Relaxed crystal structures

PbFe6(SO4)4(OH)12 (R-3m), relaxed in r2SCAN+U+rVV10:
{"group": "R-3m", "cell": {"a": 7.316, "c": 33.271}, "sites": [["Pb", "3a", 0, 0, 0], ["Fe", "18h", 0.1642, 0.8358, 0.582], ["H", "18h", 0.1365, 0.8635, 0.7232], ["H", "18h", 0.1382, 0.8618, 0.2198], ["S", "6c", 0, 0, 0.1555], ["S", "6c", 0, 0, 0.3429], ["O", "6c", 0, 0, 0.1996], ["O", "6c", 0, 0, 0.2988], ["O", "18h", 0.1107, 0.8893, 0.141], ["O", "18h", 0.1105, 0.8895, 0.6421], ["O", "18h", 0.123, 0.877, 0.9349], ["O", "18h", 0.1319, 0.8681, 0.4302]]}

PbFe7(SO4)8(OH)7·H2O (P1), relaxed in r2SCAN+U+rVV10:
{"group": "P1", "cell": {"a": 7.207, "b": 7.428, "c": 14.781, "alpha": 89.08, "beta": 118.56, "gamma": 88.59}, "sites": [["Pb", "1a", -0.0239, 0.4771, -0.0067], ["Fe", "1a", 0.015, 0.4953, 0.2626], ["Fe", "1a", -0.0016, 0.4998, 0.5017], ["Fe", "1a", -0.02, 0.5, 0.7399], ["Fe", "1a", 0.4862, 0.008, -0.005], ["Fe", "1a", 0.4992, -0.0027, 0.2501], ["Fe", "1a", 0.4978, 0.0016, 0.4999], ["Fe", "1a", 0.5007, 0.0079, 0.749], ["S", "1a", -0.0153, 0.1208, 0.129], ["S", "1a", 0.0168, 0.8595, 0.3791], ["S", "1a", -0.0254, 0.1389, 0.6232], ["S", "1a", 0.0115, 0.869, 0.8624], ["S", "1a", 0.5041, 0.6407, 0.1311], ["S", "1a", 0.5155, 0.3592, 0.3669], ["S", "1a", 0.4763, 0.6471, 0.6296], ["S", "1a", 0.4774, 0.3625, 0.8554], ["O", "1a", 0.1842, 1.0446, 0.2151], ["O", "1a", 0.8159, 0.9887, 0.1041], ["O", "1a", 0.0065, 0.156, 0.0376], ["O", "1a", 0.92, 0.2888, 0.1634], ["O", "1a", 0.164, 1.0083, 0.4237], ["O", "1a", 0.8136, 0.9373, 0.2986], ["O", "1a", 0.1124, 0.7302, 0.3374], ["O", "1a", 0.9851, 0.7637, 0.4593], ["O", "1a", 0.1796, 0.0588, 0.6991], ["O", "1a", 0.8263, -0.0088, 0.5755], ["O", "1a", -0.0021, 0.2412, 0.5417], ["O", "1a", 0.8817, 0.2602, 0.6697], ["O", "1a", 0.8054, -0.0501, 0.7851], ["O", "1a", 0.167, 0.015, 0.8991], ["O", "1a", 0.9994, 0.788, 0.9499], ["O", "1a", 0.0835, 0.7352, 0.8111], ["O", "1a", 0.7222, 0.5875, 0.2079], ["O", "1a", 0.3797, 0.4814, 0.0933], ["O", "1a", 0.5022, 0.7481, 0.0456], ["O", "1a", 0.4148, 0.7544, 0.1853], ["O", "1a", 0.6656, 0.5044, 0.4118], ["O", "1a", 0.3095, 0.443, 0.2916], ["O", "1a", 0.5896, 0.2386, 0.3113], ["O", "1a", 0.4922, 0.2582, 0.4476], ["O", "1a", 0.6788, 0.5616, 0.7049], ["O", "1a", 0.324, 0.5031, 0.581], ["O", "1a", 0.5018, 0.7479, 0.549], ["O", "1a", 0.398, 0.7687, 0.6829], ["O", "1a", 0.2671, 0.4078, 0.7698], ["O", "1a", 0.5895, 0.5288, 0.8942], ["O", "1a", 0.474, 0.2613, 0.9427], ["O", "1a", 0.5894, 0.247, 0.8141], ["O", "1a", 0.0201, 0.67, 0.1511], ["O", "1a", 0.0263, 0.3932, 0.3848], ["O", "1a", -0.0446, 0.6001, 0.6103], ["O", "1a", 0.0258, 0.3796, 0.8632], ["O", "1a", 0.4617, 0.0937, 0.1165], ["O", "1a", 0.5197, 0.904, 0.3811], ["O", "1a", 0.4726, 0.102, 0.6158], ["O", "1a", 0.5303, 0.9139, 0.882], ["H", "1a", 0.1638, 0.7101, 0.173], ["H", "1a", 0.9297, 0.7812, 0.1342], ["H", "1a", 0.0487, 0.2628, 0.395], ["H", "1a", -0.0592, 0.731, 0.6044], ["H", "1a", 0.0538, 0.2501, 0.8676], ["H", "1a", 0.4544, 0.2251, 0.1145], ["H", "1a", 0.556, 0.7757, 0.3923], ["H", "1a", 0.4667, 0.2328, 0.6127], ["H", "1a", 0.5247, 0.7828, 0.8814]]}

PbFe7(SO4)8(OH)7·H2O (P1), relaxed in r2SCAN+U+rVV10:
{"group": "P1", "cell": {"a": 5.175, "b": 10.197, "c": 14.812, "alpha": 70.26, "beta": 107.98, "gamma": 88.03}, "sites": [["Pb", "1a", 0.4414, 0.2576, 0.9902], ["Fe", "1a", 0.5008, 0.2397, 0.262], ["Fe", "1a", 0.4979, 0.2532, 0.5017], ["Fe", "1a", 0.5048, 0.2574, 0.7446], ["Fe", "1a", 0.5002, 0.7578, 0.9961], ["Fe", "1a", 0.5096, 0.7444, 0.2534], ["Fe", "1a", 0.4949, 0.7492, 0.5005], ["Fe", "1a", 0.4751, 0.7621, 0.7431], ["S", "1a", 0.1138, 0.0526, 0.1387], ["S", "1a", 0.1329, 0.5753, 0.1293], ["S", "1a", 0.8738, 0.4198, 0.3771], ["S", "1a", 0.8764, 0.9203, 0.3714], ["S", "1a", 0.1179, 0.0865, 0.625], ["S", "1a", 0.1108, 0.5838, 0.6269], ["S", "1a", 0.8533, 0.4515, 0.8518], ["S", "1a", 0.8732, 0.9249, 0.8643], ["O", "1a", 0.2816, 0.9256, 0.2245], ["O", "1a", 0.8209, 0.0485, 0.1222], ["O", "1a", 0.1728, 0.0707, 0.0458], ["O", "1a", 0.1863, 0.1776, 0.172], ["O", "1a", 0.2441, 0.4275, 0.1987], ["O", "1a", 0.8328, 0.5846, 0.0809], ["O", "1a", 0.2644, 0.6149, 0.0502], ["O", "1a", 0.1787, 0.6685, 0.1882], ["O", "1a", 0.1714, 0.4205, 0.4216], ["O", "1a", 0.7497, 0.5564, 0.2941], ["O", "1a", 0.8372, 0.3053, 0.3369], ["O", "1a", 0.7428, 0.3931, 0.4563], ["O", "1a", 0.1731, 0.9224, 0.4156], ["O", "1a", 0.7494, 0.0647, 0.2982], ["O", "1a", 0.8407, 0.8202, 0.318], ["O", "1a", 0.7514, 0.8804, 0.4522], ["O", "1a", 0.2356, 0.9458, 0.7035], ["O", "1a", 0.8209, 0.088, 0.5757], ["O", "1a", 0.2528, 0.1174, 0.5465], ["O", "1a", 0.1547, 0.1935, 0.6718], ["O", "1a", 0.2405, 0.4418, 0.6995], ["O", "1a", 0.8126, 0.5815, 0.5824], ["O", "1a", 0.2296, 0.626, 0.5435], ["O", "1a", 0.139, 0.6892, 0.6762], ["O", "1a", 0.6672, 0.5766, 0.7712], ["O", "1a", 0.1371, 0.4811, 0.8718], ["O", "1a", 0.7885, 0.4071, 0.9463], ["O", "1a", 0.8269, 0.335, 0.8109], ["O", "1a", 0.1727, 0.9183, 0.9124], ["O", "1a", 0.7611, 0.0678, 0.789], ["O", "1a", 0.8266, 0.8229, 0.8119], ["O", "1a", 0.748, 0.888, 0.9459], ["O", "1a", 0.69, 0.3244, 0.1511], ["O", "1a", 0.4073, 0.1892, 0.3831], ["O", "1a", 0.5763, 0.3151, 0.6158], ["O", "1a", 0.4197, 0.1738, 0.8654], ["O", "1a", 0.5724, 0.8054, 0.1196], ["O", "1a", 0.4362, 0.6849, 0.3847], ["O", "1a", 0.5517, 0.821, 0.6118], ["O", "1a", 0.4238, 0.7004, 0.8783], ["H", "1a", 0.8743, 0.2725, 0.1703], ["H", "1a", 0.7126, 0.4246, 0.1292], ["H", "1a", 0.3057, 0.1099, 0.3947], ["H", "1a", 0.692, 0.3888, 0.6097], ["H", "1a", 0.308, 0.0989, 0.868], ["H", "1a", 0.6712, 0.8861, 0.115], ["H", "1a", 0.3317, 0.6069, 0.3929], ["H", "1a", 0.667, 0.8944, 0.6057], ["H", "1a", 0.2974, 0.6311, 0.8793]]}

PbFe7(SO4)8(OH)7·H2O (P1), relaxed in r2SCAN+U+rVV10:
{"group": "P1", "cell": {"a": 10.464, "b": 10.189, "c": 7.442, "alpha": 108.47, "beta": 68.4, "gamma": 88.52}, "sites": [["Pb", "1a", 0.2375, 0.2349, 0.9906], ["Fe", "1a", 0.978, 0.5035, 0.509], ["Fe", "1a", 0.7498, 0.752, -0.0002], ["Fe", "1a", 0.5156, -0.0023, 0.4973], ["Fe", "1a", 0.7486, 0.2525, -0.0013], ["Fe", "1a", 0.5038, 0.4991, 0.4997], ["Fe", "1a", 0.2535, 0.7548, -0.0071], ["Fe", "1a", -0.0016, 0.0016, 0.4989], ["S", "1a", 0.9187, 0.1915, 0.2491], ["S", "1a", 0.4376, 0.2056, 0.2726], ["S", "1a", 0.9355, 0.7072, 0.2536], ["S", "1a", 0.4361, 0.7103, 0.2539], ["S", "1a", 0.577, 0.3009, 0.7425], ["S", "1a", 0.0625, 0.2969, 0.7178], ["S", "1a", 0.5744, 0.7896, 0.7326], ["S", "1a", 0.0596, 0.7925, 0.7481], ["O", "1a", 0.9034, 0.1424, 0.4213], ["O", "1a", 0.7924, 0.1746, 0.202], ["O", "1a", 0.04, 0.1113, 0.0638], ["O", "1a", 0.9287, 0.3451, 0.3113], ["O", "1a", 0.4472, 0.1541, 0.4305], ["O", "1a", 0.3311, 0.1461, 0.2043], ["O", "1a", 0.5726, 0.1717, 0.0925], ["O", "1a", 0.3967, 0.3622, 0.3709], ["O", "1a", 0.9154, 0.6362, 0.4043], ["O", "1a", 0.8389, 0.6624, 0.1517], ["O", "1a", 0.0815, 0.666, 0.1001], ["O", "1a", 0.9019, 0.86, 0.3636], ["O", "1a", 0.4162, 0.6421, 0.4073], ["O", "1a", 0.3347, 0.669, 0.1574], ["O", "1a", 0.5799, 0.6629, 0.0919], ["O", "1a", 0.4099, 0.8636, 0.3507], ["O", "1a", 0.5933, 0.3632, 0.5826], ["O", "1a", 0.6908, 0.3371, 0.8163], ["O", "1a", 0.442, 0.3557, 0.9148], ["O", "1a", 0.5982, 0.1455, 0.6511], ["O", "1a", 0.0582, 0.3486, 0.5552], ["O", "1a", 0.1674, 0.3582, 0.7885], ["O", "1a", 0.9252, 0.3337, 0.894], ["O", "1a", 0.1022, 0.1419, 0.6225], ["O", "1a", 0.5981, 0.8528, 0.5738], ["O", "1a", 0.6729, 0.8348, 0.8321], ["O", "1a", 0.4298, 0.8334, 0.8914], ["O", "1a", 0.6043, 0.6357, 0.6309], ["O", "1a", 0.0782, 0.8514, 0.585], ["O", "1a", 0.1674, 0.832, 0.8309], ["O", "1a", 0.9181, 0.8464, 0.9148], ["O", "1a", 0.0768, 0.6383, 0.6662], ["O", "1a", 0.1857, 0.4818, 0.291], ["O", "1a", 0.6656, 0.4331, 0.2309], ["O", "1a", 0.1677, 0.9286, 0.2367], ["O", "1a", 0.6745, 0.9276, 0.2302], ["O", "1a", 0.3474, 0.0296, 0.7322], ["O", "1a", 0.8366, 0.0713, 0.7688], ["O", "1a", 0.3344, 0.5753, 0.7587], ["O", "1a", 0.8196, 0.5699, 0.7657], ["H", "1a", 0.2513, 0.4559, 0.3448], ["H", "1a", 0.2221, 0.5587, 0.2444], ["H", "1a", 0.7251, 0.5037, 0.2138], ["H", "1a", 0.2357, 0.992, 0.2415], ["H", "1a", 0.7285, 1.0019, 0.2075], ["H", "1a", 0.2858, 0.9602, 0.727], ["H", "1a", 0.776, 0.0013, 0.7845], ["H", "1a", 0.2678, 0.51, 0.7643], ["H", "1a", 0.7607, 0.499, 0.7908]]}

Fe(SO4)(OH) (P-1), relaxed in r2SCAN+U+rVV10:
{"group": "P-1", "cell": {"a": 5.139, "b": 5.107, "c": 7.347, "alpha": 108.46, "beta": 68.56, "gamma": 87.29}, "sites": [["Fe", "1a", 0, 0, 0], ["Fe", "1h", 0.5, 0.5, 0.5], ["S", "2i", 0.3595, 0.9221, 0.2646], ["O", "2i", 0.3361, 0.7918, 0.4199], ["O", "2i", 0.1523, 0.8304, 0.1725], ["O", "2i", 0.6499, 0.8351, 0.0958], ["O", "2i", 0.2908, 0.2307, 0.3689], ["O", "2i", 0.8344, 0.3606, 0.2323], ["H", "2i", 0.9607, 0.4958, 0.2195]]}

PbFe5(HSO4)7(SO4)5 (P1), relaxed in r2SCAN+U+rVV10:
{"group": "P1", "cell": {"a": 12.858, "b": 10.425, "c": 8.618, "alpha": 72.43, "beta": 54.01, "gamma": 76.41}, "sites": [["Pb", "1a", -0.0271, 0.0265, 0.027], ["Fe", "1a", 0.0108, 0.5041, -0.0224], ["Fe", "1a", 0.3427, 0.1608, -0.0032], ["Fe", "1a", 0.3166, 0.6705, 0.0311], ["Fe", "1a", 0.6613, 0.3302, 0.0042], ["Fe", "1a", 0.6653, 0.8318, -0.0045], ["S", "1a", 0.158, 0.9013, 0.2856], ["S", "1a", 0.1538, 0.404, 0.2312], ["S", "1a", 0.4924, 0.0688, 0.2252], ["S", "1a", 0.4894, 0.5695, 0.2284], ["S", "1a", 0.8007, 0.2895, 0.2266], ["S", "1a", 0.8123, 0.7269, 0.2265], ["S", "1a", 0.8301, 0.1089, 0.7293], ["S", "1a", 0.8439, 0.5924, 0.761], ["S", "1a", 0.5062, 0.9165, 0.7818], ["S", "1a", 0.4981, 0.4275, 0.8075], ["S", "1a", 0.1843, 0.761, 0.7882], ["S", "1a", 0.2024, 0.2691, 0.7565], ["O", "1a", 0.0738, 0.9466, 0.2185], ["O", "1a", 0.0727, 0.8897, 0.5096], ["O", "1a", 0.2567, -0.0052, 0.2034], ["O", "1a", 0.2185, 0.7642, 0.2575], ["O", "1a", 0.1239, 0.4564, 0.0829], ["O", "1a", 0.0313, 0.3816, 0.4345], ["O", "1a", 0.2249, 0.501, 0.2224], ["O", "1a", 0.2254, 0.2714, 0.2101], ["O", "1a", 0.4676, 0.1175, 0.0682], ["O", "1a", 0.3762, 0.0754, 0.4185], ["O", "1a", 0.5898, 0.1534, 0.1788], ["O", "1a", 0.5494, 0.9274, 0.2194], ["O", "1a", 0.451, 0.6196, 0.0894], ["O", "1a", 0.3734, 0.5658, 0.4355], ["O", "1a", 0.582, 0.6566, 0.1852], ["O", "1a", 0.5406, 0.4286, 0.2252], ["O", "1a", 0.7958, 0.2747, 0.0634], ["O", "1a", 0.7026, 0.3924, 0.3238], ["O", "1a", 0.9332, 0.3273, 0.1362], ["O", "1a", 0.7862, 0.1562, 0.3568], ["O", "1a", 0.7973, 0.7934, 0.0618], ["O", "1a", 0.6787, 0.7129, 0.4171], ["O", "1a", 0.8863, 0.806, 0.2362], ["O", "1a", 0.8691, 0.5878, 0.2105], ["O", "1a", 0.9203, 0.0656, 0.786], ["O", "1a", 0.9103, 0.1282, 0.5071], ["O", "1a", 0.7369, 1.0092, 0.8106], ["O", "1a", 0.7615, 0.2413, 0.7743], ["O", "1a", 0.896, 0.5428, 0.8845], ["O", "1a", 0.9447, 0.5935, 0.555], ["O", "1a", 0.7423, 0.5039, 0.8329], ["O", "1a", 0.7849, 0.7318, 0.7795], ["O", "1a", 0.5361, 0.87, 0.9329], ["O", "1a", 0.6176, 0.9045, 0.5873], ["O", "1a", 0.4018, 0.8359, 0.8428], ["O", "1a", 0.454, 0.0599, 0.7821], ["O", "1a", 0.5127, 0.3801, 0.9723], ["O", "1a", 0.6312, 0.4456, 0.6261], ["O", "1a", 0.4353, 0.3297, 0.8009], ["O", "1a", 0.4232, 0.559, 0.82], ["O", "1a", 0.1873, 0.7268, 0.9664], ["O", "1a", 0.3117, 0.7455, 0.6114], ["O", "1a", 0.0945, 0.6728, 0.8207], ["O", "1a", 0.1299, 0.9017, 0.7671], ["O", "1a", 0.2134, 0.2039, 0.9258], ["O", "1a", 0.3362, 0.2702, 0.5681], ["O", "1a", 0.1213, 0.1957, 0.7531], ["O", "1a", 0.1569, 0.412, 0.7602], ["H", "1a", 0.6584, 0.4185, 0.4964], ["H", "1a", 0.6509, 0.7905, 0.4873], ["H", "1a", 0.3507, 0.6465, 0.5024], ["H", "1a", 0.3546, 0.1895, 0.5068], ["H", "1a", -0.0084, 0.4715, 0.4891], ["H", "1a", 0.8557, 0.1368, 0.4525], ["H", "1a", 0.1095, 0.9173, 0.5671]]}

Fe(HSO4)(SO4) (P1), relaxed in r2SCAN+U+rVV10:
{"group": "P1", "cell": {"a": 4.822, "b": 4.824, "c": 7.181, "alpha": 92.65, "beta": 90.13, "gamma": 60.21}, "sites": [["Fe", "1a", 0, 0, 0], ["S", "1a", 0.6588, 0.687, 0.2333], ["S", "1a", 0.3396, 0.314, 0.773], ["O", "1a", 0.3583, 0.9482, 0.1663], ["O", "1a", 0.7029, 0.3713, 0.1792], ["O", "1a", 0.9326, 0.7174, 0.1719], ["O", "1a", 0.6407, 0.7104, 0.4442], ["O", "1a", 0.6363, 0.0541, 0.851], ["O", "1a", 0.3017, 0.6286, 0.8353], ["O", "1a", 0.0625, 0.2937, 0.8465], ["O", "1a", 0.3578, 0.2776, 0.5707], ["H", "1a", 0.5247, 0.9478, 0.4967]]}

(H3O)PbFe5(HSO4)6(SO4)6 (P1), relaxed in r2SCAN+U+rVV10:
{"group": "P1", "cell": {"a": 12.842, "b": 9.653, "c": 7.542, "alpha": 94.08, "beta": 88.44, "gamma": 78.63}, "sites": [["Pb", "1a", 0.0162, -0.0398, 0.0248], ["Fe", "1a", -0.0028, 0.496, 0.0231], ["Fe", "1a", 0.3393, 0.17, 0.0031], ["Fe", "1a", 0.3282, 0.674, -0.0162], ["Fe", "1a", 0.6667, 0.3338, 0.0025], ["Fe", "1a", 0.6643, 0.834, -0.0049], ["S", "1a", 0.2335, 0.9703, 0.2406], ["S", "1a", 0.2218, 0.4609, 0.2269], ["S", "1a", 0.5532, 0.1273, 0.2252], ["S", "1a", 0.5435, 0.6277, 0.2167], ["S", "1a", 0.8773, 0.2872, 0.232], ["S", "1a", 0.8599, 0.7728, 0.2586], ["S", "1a", 0.7739, 0.0418, 0.7743], ["S", "1a", 0.7848, 0.5416, 0.7857], ["S", "1a", 0.1285, 0.2171, 0.7847], ["S", "1a", 0.1044, 0.6752, 0.7609], ["S", "1a", 0.4502, 0.3774, 0.7781], ["S", "1a", 0.4506, 0.8783, 0.7759], ["O", "1a", 0.1354, 0.0711, 0.225], ["O", "1a", 0.2287, 0.828, 0.1571], ["O", "1a", 0.3277, 0.0176, 0.172], ["O", "1a", 0.248, 0.9501, 0.4402], ["O", "1a", 0.1121, 0.5312, 0.195], ["O", "1a", 0.2399, 0.3097, 0.1692], ["O", "1a", 0.3011, 0.5276, 0.1409], ["O", "1a", 0.2399, 0.4747, 0.4223], ["O", "1a", 0.4552, 0.2115, 0.162], ["O", "1a", 0.5673, 0.9766, 0.1672], ["O", "1a", 0.6452, 0.1858, 0.1697], ["O", "1a", 0.5454, 0.1327, 0.4258], ["O", "1a", 0.4436, 0.7081, 0.1547], ["O", "1a", 0.56, 0.4768, 0.1592], ["O", "1a", 0.6344, 0.6893, 0.1629], ["O", "1a", 0.5364, 0.6324, 0.4179], ["O", "1a", 0.7789, 0.3748, 0.1738], ["O", "1a", 0.8842, 0.1372, 0.1849], ["O", "1a", 0.9712, 0.336, 0.161], ["O", "1a", 0.878, 0.3022, 0.4334], ["O", "1a", 0.7884, 0.8613, 0.1421], ["O", "1a", 0.8835, 0.6229, 0.1921], ["O", "1a", 0.9545, 0.8313, 0.2857], ["O", "1a", 0.7992, 0.776, 0.4371], ["O", "1a", 0.8727, 0.9554, 0.8283], ["O", "1a", 0.7658, 0.1919, 0.8441], ["O", "1a", 0.6805, 0.9891, 0.8437], ["O", "1a", 0.7742, 0.0353, 0.5779], ["O", "1a", 0.8859, 0.4658, 0.8549], ["O", "1a", 0.769, 0.6944, 0.8433], ["O", "1a", 0.6945, 0.4859, 0.8602], ["O", "1a", 0.788, 0.5238, 0.5926], ["O", "1a", 0.2128, 0.1287, 0.8847], ["O", "1a", 0.1071, 0.3649, 0.8681], ["O", "1a", 0.0308, 0.157, 0.8072], ["O", "1a", 0.1622, 0.2104, 0.599], ["O", "1a", 0.2124, 0.6311, 0.8298], ["O", "1a", 0.0896, 0.8219, 0.7127], ["O", "1a", 0.0244, 0.6698, 0.9096], ["O", "1a", 0.0866, 0.5775, 0.6131], ["O", "1a", 0.549, 0.3, 0.8525], ["O", "1a", 0.4338, 0.5303, 0.8388], ["O", "1a", 0.3591, 0.3193, 0.8462], ["O", "1a", 0.4584, 0.3616, 0.5849], ["O", "1a", 0.5457, 0.7941, 0.8536], ["O", "1a", 0.4378, 0.0292, 0.8421], ["O", "1a", 0.3555, 0.8245, 0.8371], ["O", "1a", 0.4621, 0.866, 0.5833], ["O", "1a", -0.0127, 1.0286, 0.5292], ["H", "1a", 0.2227, 0.045, 0.5077], ["H", "1a", 0.1702, 0.5172, 0.5062], ["H", "1a", 0.5094, 0.231, 0.4903], ["H", "1a", 0.5059, 0.7313, 0.4826], ["H", "1a", 0.8397, 0.4008, 0.498], ["H", "1a", 0.7821, 0.877, 0.4938], ["H", "1a", 0.9092, 1.0389, 0.5179], ["H", "1a", 0.0008, 0.0938, 0.6382], ["H", "1a", 0.0157, 0.9312, 0.5628]]}

(H3O)PbFe5(HSO4)6(SO4)6 (P1), relaxed in r2SCAN+U+rVV10:
{"group": "P1", "cell": {"a": 12.881, "b": 9.709, "c": 7.657, "alpha": 93.77, "beta": 85.74, "gamma": 79.59}, "sites": [["Fe", "1a", 0.0162, -0.0398, 0.0248], ["Pb", "1a", 0.0085, 0.4169, -0.0028], ["Fe", "1a", 0.3554, 0.1296, -0.0192], ["Fe", "1a", 0.3577, 0.6212, -0.0333], ["Fe", "1a", 0.6874, 0.2989, -0.0139], ["Fe", "1a", 0.684, 0.7913, -0.0331], ["S", "1a", 0.2421, 0.9068, 0.2044], ["S", "1a", 0.2417, 0.4225, 0.2092], ["S", "1a", 0.5635, 0.0842, 0.1954], ["S", "1a", 0.5632, 0.5896, 0.1996], ["S", "1a", 0.8744, 0.2402, 0.2556], ["S", "1a", 0.8753, 0.7536, 0.2041], ["S", "1a", 0.8127, 0.0072, 0.7781], ["S", "1a", 0.7891, 0.5057, 0.7383], ["S", "1a", 0.1474, 0.1435, 0.7731], ["S", "1a", 0.1345, 0.6754, 0.7865], ["S", "1a", 0.4791, 0.3298, 0.7605], ["S", "1a", 0.4737, 0.8392, 0.7578], ["O", "1a", 0.1356, -0.0139, 0.1831], ["O", "1a", 0.2547, 0.7623, 0.1307], ["O", "1a", 0.3257, -0.0206, 0.1407], ["O", "1a", 0.2549, 0.8911, 0.3994], ["O", "1a", 0.1421, 0.512, 0.1861], ["O", "1a", 0.2473, 0.275, 0.1412], ["O", "1a", 0.3346, 0.475, 0.1357], ["O", "1a", 0.2523, 0.4146, 0.4088], ["O", "1a", 0.4643, 0.1679, 0.1461], ["O", "1a", 0.5766, 0.9377, 0.1276], ["O", "1a", 0.6547, 0.1481, 0.1416], ["O", "1a", 0.5565, 0.0806, 0.3935], ["O", "1a", 0.4676, 0.6631, 0.1285], ["O", "1a", 0.5837, 0.4377, 0.1533], ["O", "1a", 0.654, 0.654, 0.1452], ["O", "1a", 0.5462, 0.6013, 0.3978], ["O", "1a", 0.8158, 0.3195, 0.1208], ["O", "1a", 0.9039, 0.0894, 0.1945], ["O", "1a", 0.964, 0.3018, 0.2975], ["O", "1a", 0.7959, 0.2469, 0.4168], ["O", "1a", 0.7865, 0.8453, 0.1352], ["O", "1a", 0.8833, 0.608, 0.1464], ["O", "1a", 0.9743, 0.8071, 0.1661], ["O", "1a", 0.8526, 0.7574, 0.4041], ["O", "1a", 0.9061, 0.9355, 0.8612], ["O", "1a", 0.7926, 0.1587, 0.8302], ["O", "1a", 0.7183, 0.9473, 0.8273], ["O", "1a", 0.838, -0.0138, 0.5864], ["O", "1a", 0.8938, 0.4241, 0.7563], ["O", "1a", 0.7845, 0.6555, 0.807], ["O", "1a", 0.7064, 0.4535, 0.8518], ["O", "1a", 0.7612, 0.4986, 0.5576], ["O", "1a", 0.2458, 0.0695, 0.8401], ["O", "1a", 0.1473, 0.2922, 0.767], ["O", "1a", 0.0542, 0.122, 0.8937], ["O", "1a", 0.138, 0.0784, 0.5966], ["O", "1a", 0.2342, 0.5928, 0.8412], ["O", "1a", 0.1211, 0.8257, 0.8596], ["O", "1a", 0.0434, 0.6174, 0.848], ["O", "1a", 0.1459, 0.6721, 0.5925], ["O", "1a", 0.5724, 0.256, 0.8409], ["O", "1a", 0.4613, 0.4827, 0.8159], ["O", "1a", 0.3841, 0.2746, 0.8276], ["O", "1a", 0.4941, 0.3107, 0.5703], ["O", "1a", 0.5711, 0.758, 0.8211], ["O", "1a", 0.4601, -0.0126, 0.8302], ["O", "1a", 0.3822, 0.7774, 0.8237], ["O", "1a", 0.4824, 0.8335, 0.5672], ["O", "1a", 0.0361, 0.8938, 0.4998], ["H", "1a", 0.2232, -0.0213, 0.4785], ["H", "1a", 0.2155, 0.5037, 0.4744], ["H", "1a", 0.5318, 0.1772, 0.4646], ["H", "1a", 0.5208, 0.7012, 0.4606], ["H", "1a", 0.7796, 0.3489, 0.4755], ["H", "1a", 0.831, 0.8538, 0.4668], ["H", "1a", 0.9588, 0.92, 0.5399], ["H", "1a", 0.0718, -0.0299, 0.5504], ["H", "1a", 0.0738, 0.7983, 0.5341]]}

(H3O)PbFe5(HSO4)6(SO4)6 (P1), relaxed in r2SCAN+U+rVV10:
{"group": "P1", "cell": {"a": 12.844, "b": 9.681, "c": 7.43, "alpha": 92.79, "beta": 89.31, "gamma": 78.6}, "sites": [["Pb", "1a", 0.0318, 0.9146, 0.0268], ["Fe", "1a", 0.0122, 0.4613, 0.0189], ["Fe", "1a", 0.3551, 0.1325, 0.972], ["Fe", "1a", 0.3476, 0.6288, 0.9632], ["Fe", "1a", 0.6882, 0.2938, 0.9791], ["Fe", "1a", 0.6865, 0.799, 0.971], ["S", "1a", 0.2636, 0.9179, 0.2158], ["S", "1a", 0.2426, 0.4156, 0.2145], ["S", "1a", 0.5728, 0.0856, 0.2018], ["S", "1a", 0.5674, 0.5853, 0.1939], ["S", "1a", 0.8942, 0.2486, 0.2254], ["S", "1a", 0.8748, 0.7334, 0.2532], ["S", "1a", 0.7953, 0.008, 0.7496], ["S", "1a", 0.8025, 0.5062, 0.7664], ["S", "1a", 0.1259, 0.1839, 0.7882], ["S", "1a", 0.1221, 0.6413, 0.7472], ["S", "1a", 0.4696, 0.3411, 0.7512], ["S", "1a", 0.4663, 0.8412, 0.7481], ["O", "1a", 0.165, 0.0189, 0.2191], ["O", "1a", 0.2506, 0.7852, 0.1154], ["O", "1a", 0.3543, 0.9706, 0.143], ["O", "1a", 0.2868, 0.8807, 0.4116], ["O", "1a", 0.1344, 0.4911, 0.1796], ["O", "1a", 0.261, 0.2676, 0.1487], ["O", "1a", 0.3237, 0.4862, 0.1398], ["O", "1a", 0.2562, 0.4163, 0.416], ["O", "1a", 0.4754, 0.1679, 0.1299], ["O", "1a", 0.5892, 0.9351, 0.1483], ["O", "1a", 0.6647, 0.1457, 0.1516], ["O", "1a", 0.5615, 0.091, 0.4057], ["O", "1a", 0.4652, 0.6665, 0.136], ["O", "1a", 0.582, 0.4361, 0.1392], ["O", "1a", 0.6561, 0.6483, 0.1352], ["O", "1a", 0.5658, 0.5882, 0.3996], ["O", "1a", 0.7973, 0.3357, 0.1555], ["O", "1a", 0.9041, 0.1004, 0.1746], ["O", "1a", 0.9881, 0.3051, 0.1724], ["O", "1a", 0.8869, 0.2565, 0.4299], ["O", "1a", 0.8128, 0.822, 0.1179], ["O", "1a", 0.8977, 0.5842, 0.1907], ["O", "1a", 0.9689, 0.787, 0.2982], ["O", "1a", 0.8021, 0.7443, 0.4209], ["O", "1a", 0.8943, 0.9218, 0.8067], ["O", "1a", 0.7858, 0.1569, 0.8209], ["O", "1a", 0.7018, 0.9546, 0.8214], ["O", "1a", 0.7931, 0.0036, 0.552], ["O", "1a", 0.9007, 0.4306, 0.8495], ["O", "1a", 0.786, 0.6586, 0.8188], ["O", "1a", 0.7104, 0.4505, 0.8338], ["O", "1a", 0.8117, 0.4876, 0.5714], ["O", "1a", 0.2306, 0.0995, 0.8444], ["O", "1a", 0.1181, 0.3316, 0.8631], ["O", "1a", 0.0404, 0.122, 0.8604], ["O", "1a", 0.1234, 0.1816, 0.5913], ["O", "1a", 0.2301, 0.5857, 0.8175], ["O", "1a", 0.1125, 0.7913, 0.714], ["O", "1a", 0.0414, 0.6307, 0.8928], ["O", "1a", 0.1035, 0.5566, 0.5881], ["O", "1a", 0.5678, 0.2626, 0.8311], ["O", "1a", 0.4529, 0.4926, 0.8127], ["O", "1a", 0.3776, 0.2839, 0.8177], ["O", "1a", 0.4788, 0.3269, 0.556], ["O", "1a", 0.5653, 0.7612, 0.8207], ["O", "1a", 0.4517, 0.992, 0.806], ["O", "1a", 0.3745, 0.7834, 0.8111], ["O", "1a", 0.4731, 0.8271, 0.549], ["O", "1a", 0.0248, 0.9929, 0.4981], ["H", "1a", 0.3637, 0.8619, 0.4481], ["H", "1a", 0.1901, 0.4748, 0.4899], ["H", "1a", 0.5287, 0.1898, 0.4641], ["H", "1a", 0.5343, 0.6844, 0.4578], ["H", "1a", 0.8563, 0.3577, 0.49], ["H", "1a", 0.7929, 0.8446, 0.4753], ["H", "1a", 0.9471, 0.0188, 0.5066], ["H", "1a", 0.0629, 0.077, 0.5334], ["H", "1a", 0.0503, 0.9101, 0.5717]]}
